Relaxed surfaces of ZrCuGeAs (P4/nmm)

Miller indices refer to the conventional cell with roughly a = 3.7 Å, c = 9.6 Å. A slab's termination, or an adsorbate's site, needn't be the most stable one. Unless it was free, the lattice is the bulk crystal's, which may come from another functional.

A (001) slab (2 As, 2 Cu, 2 Ge and 2 Zr atoms), relaxed in r2SCAN with the first 4 atoms held:
8
Lattice="3.7115 0 0 0 3.7115 0 0 0 22.9903" pbc="T T F"
Cu 2.784 0.928 6.391
Cu 0.928 2.784 6.391
As 0.928 0.928 7.95
Zr 2.784 2.784 8.893
Ge 2.784 0.928 11.091
Ge 0.928 2.784 11.091
Zr 0.928 0.928 13.35
As 2.784 2.784 14.172

A (001) slab with OH added as an adsorbate (4 As, 4 Cu, 4 Ge, 1 H, 1 O and 4 Zr atoms), relaxed in r2SCAN with the first 8 atoms held:
18
Lattice="3.7115 3.7115 0 -3.7115 3.7115 0 0 0 22.9903" pbc="T T F"
As -0.928 2.784 6.324
As 2.784 2.784 6.324
Zr 0.928 0.928 7.145
Zr 0.928 4.639 7.145
Ge -0.928 0.928 9.405
Ge -2.784 2.784 9.405
Ge 0.928 2.784 9.405
Ge -0.928 4.639 9.405
Zr -0.927 2.784 11.631
Zr 2.784 2.784 11.592
As 0.928 0.928 12.535
As 0.928 4.64 12.535
Cu -0.928 1.036 14.186
Cu -2.676 2.784 14.186
Cu 0.821 2.784 14.186
Cu -0.928 4.533 14.186
O 2.783 2.784 15.132
H 2.783 2.784 16.096

A (001) slab with OH added as an adsorbate (4 As, 4 Cu, 4 Ge, 1 H, 1 O and 4 Zr atoms), relaxed in r2SCAN with the first 8 atoms held:
18
Lattice="3.7115 3.7115 0 -3.7115 3.7115 0 0 0 22.9903" pbc="T T F"
As -0.928 2.784 6.324
As 2.784 2.784 6.324
Zr 0.928 0.928 7.145
Zr 0.928 4.639 7.145
Ge -0.928 0.928 9.405
Ge -2.784 2.784 9.405
Ge 0.928 2.784 9.405
Ge -0.928 4.639 9.405
Zr -0.935 2.791 11.594
Zr 2.765 2.802 11.606
As -2.781 4.637 12.533
As 0.949 4.618 12.566
Cu -0.945 4.743 14.045
Cu 0.824 6.512 14.045
Cu 0.913 2.878 14.276
Cu 2.689 4.654 14.276
O -0.045 1.901 15.646
H -0.605 2.46 16.194

A (001) slab with OH added as an adsorbate (4 As, 4 Cu, 4 Ge, 1 H, 1 O and 4 Zr atoms), relaxed in r2SCAN with the first 8 atoms held:
18
Lattice="3.7115 3.7115 0 -3.7115 3.7115 0 0 0 22.9903" pbc="T T F"
Cu -0.928 0.928 6.391
Cu -2.784 2.784 6.391
Cu 0.928 2.784 6.391
Cu -0.928 4.639 6.391
As 0.928 0.928 7.95
As 0.928 4.639 7.95
Zr -0.928 2.784 8.893
Zr 2.784 2.784 8.893
Ge 0.935 2.783 11.095
Ge -0.928 4.647 11.095
Ge 2.783 4.631 11.096
Ge 0.92 6.494 11.095
Zr 0.929 0.929 13.327
Zr 0.928 4.637 13.326
As -0.931 2.782 14.207
As -0.926 6.494 14.186
O 2.666 2.78 16.008
H -0.156 6.488 16.382

A (001) slab (4 As, 4 Cu, 4 Ge and 4 Zr atoms), relaxed in r2SCAN with the first 8 atoms held:
16
Lattice="3.7115 3.7115 0 -3.7115 3.7115 0 0 0 22.9903" pbc="T T F"
As -0.928 2.784 6.324
As 2.784 2.784 6.324
Zr 0.928 0.928 7.145
Zr 0.928 4.639 7.145
Ge -0.928 0.928 9.405
Ge -2.784 2.784 9.405
Ge 0.928 2.784 9.405
Ge -0.928 4.639 9.405
Zr -0.927 2.784 11.599
Zr 2.784 2.784 11.598
As 0.928 0.928 12.523
As 0.928 4.64 12.523
Cu 0.929 2.784 14.095
Cu -0.928 4.641 14.095
Cu 2.784 4.639 14.095
Cu 0.926 6.496 14.095
